Relaxed point defects in CoAl3 (C2/m)

Each is one defect in a periodic cell, named by the atoms that it adds and removes. Nearby atoms may have rearranged, and its site needn't be the most stable one. Unless it was free, the lattice is the bulk crystal's, which may come from another functional.

One interstitial O atom (Al48Co16O), relaxed in r2SCAN with the lattice free:
65
Lattice="-5.1841 -2.0268 -6.7039 8.4357 -6.0899 0.0137 -16.8686 -4.056 -0.0231" pbc="T T T"
Al -13.587 -8.109 -6.712
Al -5.162 -6.085 -6.702
Al -9.811 -8.123 -6.057
Al -18.257 -6.085 -6.074
Al -9.804 -4.062 -6.055
Al -15.476 -10.126 -6.03
Al -7.026 -8.104 -6.036
Al -15.485 -6.115 -6.043
Al -1.366 -6.093 -6.03
Al -7.042 -4.077 -6.021
Co -10.674 -10.148 -5.222
Co -2.261 -8.122 -5.217
Co -10.677 -6.1 -5.218
Co -2.246 -4.053 -5.207
Al -13.038 -10.16 -4.952
Al -13.042 -6.081 -4.909
Al -4.605 -4.051 -4.895
Al -4.619 -8.128 -4.838
Co -14.459 -8.114 -4.562
Co -14.468 -4.063 -4.563
Co -6.043 -2.033 -4.556
Al -8.441 -10.153 -4.457
Co -6.018 -6.089 -4.544
Al -0.016 -8.129 -4.438
Al -8.444 -6.083 -4.437
Al -0.011 -4.057 -4.438
Al -11.538 -8.128 -4.039
Al -3.096 -6.086 -4.022
Al -11.524 -4.062 -4.041
Al -3.08 -2.028 -4.014
Al -6.81 -8.12 -3.354
Al -15.243 -6.086 -3.375
Al -6.81 -4.063 -3.363
Al 1.665 -6.091 -3.333
Al -10.462 -10.139 -2.67
Al -2.043 -8.126 -2.666
Al -10.522 -6.096 -2.691
Al -2.045 -4.063 -2.666
Al -13.587 -8.175 -2.305
Al -5.162 -6.099 -2.268
Al -13.605 -4.056 -2.291
Al -5.153 -1.973 -2.306
Co -7.604 -10.145 -2.174
Co 0.804 -8.169 -2.169
Co -7.577 -6.091 -2.17
Co 0.809 -4.018 -2.176
O 3.093 -6.09 -1.922
Al -8.988 -8.097 -1.816
Al -0.551 -6.087 -1.835
Al -9.006 -4.089 -1.831
Al -0.562 -2.032 -1.812
Co -11.339 -8.092 -1.496
Co -2.92 -6.094 -1.497
Co -11.367 -4.067 -1.508
Co -2.912 -2.056 -1.481
Al -6.554 -8.129 -0.695
Al -3.798 -8.122 -0.679
Al -12.23 -6.09 -0.664
Al 4.614 -6.09 -0.714
Al -3.781 -4.069 -0.657
Al -6.565 -4.02 -0.689
Al 1.869 -2.05 -0.677
Al 1.794 -6.132 -0.594
Al -8.491 -2.049 -0.034
Al -0.031 -0.011 -0.019
